Relaxed structures from a DFT study of SiH3 adsorbed on Si-terminated C54-TiSi2(111) precovered with 15.4 Si per nm²

They can include metastable forms and reference structures, such as a clean host or a free molecule. Learned potentials proposed many of the starting structures, and made any amorphous part.

A slab (H3Si70Ti24), relaxed in rev-vdW-DF2 with the first 30 atoms held:
97
Lattice="11.8869 0 0 -3.2621 11.4608 0 0 0 25" pbc="T T F"
Si 0.07 2.651 6
Si 6.014 2.651 6
Si 2.945 6.471 6
Si 8.889 6.471 6
Si -0.123 10.292 6
Si 5.82 10.292 6
Si 3.042 1.896 6.934
Si 8.986 1.896 6.934
Si -0.026 5.716 6.934
Si 5.917 5.716 6.934
Si 2.849 9.536 6.934
Si 8.792 9.536 6.934
Ti 5.072 0.384 7.256
Ti 11.016 0.384 7.256
Ti 2.004 4.204 7.256
Ti 7.947 4.204 7.256
Ti -1.065 8.024 7.256
Ti 4.879 8.024 7.256
Ti -0.968 3.448 8.19
Ti 4.975 3.448 8.19
Ti 1.907 7.269 8.19
Ti 7.85 7.269 8.19
Ti -1.162 11.089 8.19
Ti 4.782 11.089 8.19
Si 1.062 1.936 8.512
Si 7.005 1.936 8.512
Si 3.937 5.757 8.512
Si 9.88 5.757 8.512
Si 0.868 9.577 8.512
Si 6.812 9.577 8.512
Si 3.983 1.199 9.418
Si 9.958 1.183 9.431
Si 0.937 5.02 9.414
Si 6.878 5.03 9.432
Si -2.108 8.826 9.422
Si 3.811 8.835 9.427
Si 8.835 3.436 9.687
Si 2.917 3.461 9.671
Si -0.147 7.264 9.723
Si 2.701 11.089 9.68
Si 8.664 11.075 9.693
Si 5.787 7.291 9.767
Si -0.022 2.651 10.64
Si 5.931 2.68 10.635
Si -0.214 10.313 10.637
Si 2.896 6.493 10.706
Si 8.786 6.465 10.654
Si 5.72 10.299 10.666
Ti 7.944 1.145 10.997
Ti -1.058 4.956 11.006
Ti 1.823 8.794 11.01
Ti 7.792 8.784 10.979
Ti 1.992 1.164 11.055
Ti 4.919 4.99 11.097
Ti 4.959 0.421 11.911
Ti 10.882 0.393 11.912
Ti 1.883 4.188 11.861
Ti 7.818 4.194 11.924
Si 3.888 2.706 12.046
Ti -1.154 8.034 11.978
Si 9.856 2.751 12.137
Si 0.898 6.526 12.132
Ti 4.747 8.057 12.096
Si 6.823 6.597 12.224
Si -2.243 10.372 12.158
Si 3.683 10.371 12.159
Si 6.906 2.043 13.132
Si 9.744 5.803 13.116
Si 6.828 9.675 13.086
Si 0.826 9.792 13.11
Si 3.676 5.559 13.224
Si 8.819 0.532 13.426
Si 1.244 2.224 13.384
Si -0.225 4.324 13.437
Si 8.635 8.005 13.399
Si 2.844 0.433 13.473
Si 5.828 4.36 13.548
Si 2.376 8.032 13.561
Si 0.197 7.351 14.325
Si 4.806 1.617 14.392
Si 10.87 1.895 14.354
Si 8.457 11.065 14.434
Si 8.67 3.168 14.464
Si 7.856 5.554 14.54
Si -1.219 9.623 14.479
Si 4.463 10.223 14.519
Si 2.49 3.925 14.6
Si 5.693 8.246 14.685
Si 2.214 10.823 14.733
Si 3.767 6.977 15.129
Si 0.645 5.247 15.412
Si 7.871 8.865 15.488
Si 4.705 3.676 15.596
H 9.924 5.319 17.206
Si -0.598 4.724 17.332
H -0.701 3.241 17.483
H 0.08 5.292 18.537

A slab (H3Si70Ti24), relaxed in rev-vdW-DF2 with the first 30 atoms held:
97
Lattice="11.8869 0 0 -3.2621 11.4608 0 0 0 25" pbc="T T F"
Si 0.07 2.651 6
Si 6.014 2.651 6
Si 2.945 6.471 6
Si 8.889 6.471 6
Si -0.123 10.292 6
Si 5.82 10.292 6
Si 3.042 1.896 6.934
Si 8.986 1.896 6.934
Si -0.026 5.716 6.934
Si 5.917 5.716 6.934
Si 2.849 9.536 6.934
Si 8.792 9.536 6.934
Ti 5.072 0.384 7.256
Ti 11.016 0.384 7.256
Ti 2.004 4.204 7.256
Ti 7.947 4.204 7.256
Ti -1.065 8.024 7.256
Ti 4.879 8.024 7.256
Ti -0.968 3.448 8.19
Ti 4.975 3.448 8.19
Ti 1.907 7.269 8.19
Ti 7.85 7.269 8.19
Ti -1.162 11.089 8.19
Ti 4.782 11.089 8.19
Si 1.062 1.936 8.512
Si 7.005 1.936 8.512
Si 3.937 5.757 8.512
Si 9.88 5.757 8.512
Si 0.868 9.577 8.512
Si 6.812 9.577 8.512
Si 3.994 1.197 9.422
Si 9.952 1.192 9.432
Si 0.944 5.021 9.426
Si 6.888 5.021 9.417
Si -2.124 8.839 9.414
Si 3.818 8.83 9.443
Si 8.854 3.438 9.684
Si 2.91 3.457 9.692
Si -0.166 7.263 9.708
Si 5.787 7.274 9.725
Si 2.715 11.08 9.695
Si 8.657 11.09 9.701
Si 5.958 2.669 10.641
Si 8.788 6.478 10.648
Si -0.224 10.316 10.619
Si 5.723 10.294 10.635
Si 0.003 2.677 10.651
Si 2.875 6.487 10.718
Ti 7.963 1.14 11.046
Ti -1.065 4.971 10.996
Ti 4.923 4.971 11.049
Ti 1.801 8.771 10.997
Ti 7.767 8.793 10.975
Ti 2.003 1.16 11.05
Ti 4.984 0.406 11.919
Ti 1.908 4.233 11.931
Ti 7.85 4.196 11.896
Ti 10.888 0.406 11.952
Ti -1.2 8.046 11.954
Ti 4.776 8.039 12.002
Si 3.904 2.708 12.054
Si 9.865 2.756 12.148
Si 6.807 6.541 12.153
Si 0.835 6.581 12.23
Si -2.245 10.387 12.161
Si 3.697 10.353 12.173
Si 0.703 9.724 13.039
Si 6.72 9.698 13.05
Si 6.908 2.065 13.168
Si 3.854 5.632 13.196
Si 9.812 5.845 13.17
Si 1.193 2.153 13.338
Si -0.246 4.292 13.417
Si 8.52 8.011 13.353
Si 2.894 0.443 13.478
Si 8.837 0.55 13.524
Si 5.883 4.361 13.532
Si 2.673 8.469 13.487
Si 10.884 1.995 14.443
Si 8.655 3.274 14.436
Si 2.569 10.767 14.448
Si 8.413 11.082 14.438
Si 4.839 1.47 14.457
Si 2.728 3.685 14.451
Si 7.815 5.642 14.486
Si -0.548 7.274 14.521
Si -1.261 9.715 14.454
Si 1.372 5.719 14.559
Si 5.551 8.662 14.83
Si 3.766 7.098 15.02
Si 4.738 10.811 15.365
Si 7.843 8.873 15.474
Si 4.849 3.604 15.6
Si 8.272 0.398 17.445
H 7.756 1.798 17.351
H 9.715 0.418 17.83
H 4.231 11.114 18.479

A slab (H3Si70Ti24), relaxed in rev-vdW-DF2 with the first 30 atoms held:
97
Lattice="11.8869 0 0 -3.2621 11.4608 0 0 0 25" pbc="T T F"
Si 0.07 2.651 6
Si 6.014 2.651 6
Si 2.945 6.471 6
Si 8.889 6.471 6
Si -0.123 10.292 6
Si 5.82 10.292 6
Si 3.042 1.896 6.934
Si 8.986 1.896 6.934
Si -0.026 5.716 6.934
Si 5.917 5.716 6.934
Si 2.849 9.536 6.934
Si 8.792 9.536 6.934
Ti 5.072 0.384 7.256
Ti 11.016 0.384 7.256
Ti 2.004 4.204 7.256
Ti 7.947 4.204 7.256
Ti -1.065 8.024 7.256
Ti 4.879 8.024 7.256
Ti -0.968 3.448 8.19
Ti 4.975 3.448 8.19
Ti 1.907 7.269 8.19
Ti 7.85 7.269 8.19
Ti -1.162 11.089 8.19
Ti 4.782 11.089 8.19
Si 1.062 1.936 8.512
Si 7.005 1.936 8.512
Si 3.937 5.757 8.512
Si 9.88 5.757 8.512
Si 0.868 9.577 8.512
Si 6.812 9.577 8.512
Si 3.966 1.203 9.415
Si 9.962 1.179 9.421
Si 0.936 5.025 9.404
Si 6.869 5.029 9.424
Si -2.12 8.828 9.414
Si 3.804 8.846 9.423
Si 8.837 3.431 9.67
Si 2.906 3.476 9.682
Si -0.157 7.264 9.696
Si 2.694 11.108 9.699
Si 8.668 11.071 9.708
Si 5.784 7.297 9.765
Si 5.947 2.685 10.633
Si 8.763 6.455 10.63
Si -0.211 10.301 10.644
Si 0 2.673 10.673
Si 2.924 6.506 10.696
Si 5.721 10.292 10.681
Ti 7.959 1.144 10.986
Ti -1.068 4.953 10.95
Ti 1.831 8.803 11.017
Ti 7.785 8.774 10.974
Ti 1.99 1.15 11.065
Ti 4.92 4.991 11.102
Ti 10.902 0.385 11.933
Ti 1.887 4.226 11.907
Ti 7.837 4.188 11.914
Ti 4.919 0.418 11.977
Si 3.903 2.726 12.008
Ti -1.172 8.011 11.969
Si 9.859 2.738 12.093
Si 0.913 6.576 12.094
Ti 4.741 8.052 12.106
Si -2.247 10.339 12.13
Si 6.811 6.577 12.199
Si 3.689 10.383 12.16
Si 6.992 2.054 13.126
Si 9.689 5.703 13.062
Si 6.853 9.676 13.098
Si 0.798 9.78 13.142
Si 1.056 2.221 13.256
Si 3.695 5.549 13.269
Si 8.825 0.484 13.404
Si 8.608 7.949 13.41
Si 2.761 0.501 13.514
Si 5.846 4.332 13.516
Si -0.043 4.797 13.528
Si 2.376 8.043 13.569
Si 4.919 1.688 14.333
Si 10.823 1.834 14.389
Si 0.257 7.065 14.44
Si -1.156 9.023 14.379
Si 8.73 3.218 14.466
Si 2.542 3.709 14.505
Si 7.815 5.592 14.525
Si 4.329 10.301 14.533
Si 8.523 11.099 14.553
Si 5.637 8.402 14.732
Si 2.059 10.846 14.893
Si 3.807 7.014 15.111
Si 7.84 8.919 15.483
Si 4.759 3.698 15.575
Si -1.179 11.075 15.639
H -0.158 4.066 16.455
Si 1.337 4.114 16.514
H 1.753 5.445 17.061
H 1.811 3.041 17.445

A slab (Si69Ti24), relaxed in rev-vdW-DF2 with the first 30 atoms held:
93
Lattice="11.8869 0 0 -3.2621 11.4608 0 0 0 25" pbc="T T F"
Si 0.07 2.651 6
Si 6.014 2.651 6
Si 2.945 6.471 6
Si 8.889 6.471 6
Si -0.123 10.292 6
Si 5.82 10.292 6
Si 3.042 1.896 6.934
Si 8.986 1.896 6.934
Si -0.026 5.716 6.934
Si 5.917 5.716 6.934
Si 2.849 9.536 6.934
Si 8.792 9.536 6.934
Ti 5.072 0.384 7.256
Ti 11.016 0.384 7.256
Ti 2.004 4.204 7.256
Ti 7.947 4.204 7.256
Ti -1.065 8.024 7.256
Ti 4.879 8.024 7.256
Ti -0.968 3.448 8.19
Ti 4.975 3.448 8.19
Ti 1.907 7.269 8.19
Ti 7.85 7.269 8.19
Ti -1.162 11.089 8.19
Ti 4.782 11.089 8.19
Si 1.062 1.936 8.512
Si 7.005 1.936 8.512
Si 3.937 5.757 8.512
Si 9.88 5.757 8.512
Si 0.868 9.577 8.512
Si 6.812 9.577 8.512
Si 3.969 1.194 9.419
Si 9.955 1.179 9.428
Si 0.947 5.021 9.409
Si 6.875 5.033 9.414
Si -2.121 8.83 9.414
Si 3.804 8.85 9.422
Si 8.837 3.434 9.67
Si 2.915 3.463 9.693
Si -0.157 7.263 9.699
Si 2.701 11.108 9.701
Si 8.667 11.073 9.712
Si 5.78 7.303 9.754
Si 5.944 2.682 10.63
Si 8.77 6.462 10.627
Si -0.216 10.307 10.642
Si -0.007 2.673 10.667
Si 2.923 6.512 10.676
Si 5.715 10.298 10.68
Ti -1.067 4.955 10.95
Ti 7.953 1.158 11.011
Ti 1.831 8.807 11.021
Ti 7.782 8.775 10.976
Ti 1.983 1.156 11.07
Ti 4.929 4.992 11.068
Ti 10.889 0.382 11.94
Ti 1.892 4.229 11.901
Ti 7.833 4.202 11.899
Ti 4.92 0.409 11.961
Ti -1.164 8.007 11.977
Si 3.903 2.729 12.052
Si 9.858 2.749 12.109
Si 0.939 6.584 12.112
Ti 4.741 8.059 12.099
Si -2.251 10.341 12.13
Si 6.809 6.582 12.171
Si 3.69 10.392 12.171
Si 9.676 5.695 13.055
Si 6.834 9.666 13.101
Si 0.779 9.787 13.135
Si 7.003 2.107 13.173
Si 3.685 5.631 13.172
Si 0.978 2.249 13.286
Si 8.813 0.494 13.429
Si 8.62 7.958 13.414
Si 2.754 0.542 13.513
Si 5.816 4.382 13.508
Si -0.06 4.802 13.528
Si 2.389 8.077 13.586
Si 2.857 3.455 14.248
Si 4.92 1.701 14.352
Si 10.796 1.812 14.447
Si -1.149 9.002 14.395
Si 8.751 3.32 14.462
Si 7.758 5.671 14.483
Si 0.295 7.056 14.467
Si 4.32 10.302 14.546
Si 8.553 11.083 14.522
Si 5.634 8.408 14.755
Si 2.043 10.844 14.874
Si 3.826 6.977 15.091
Si 7.845 8.93 15.485
Si 4.787 3.733 15.64
Si -1.159 11.075 15.625
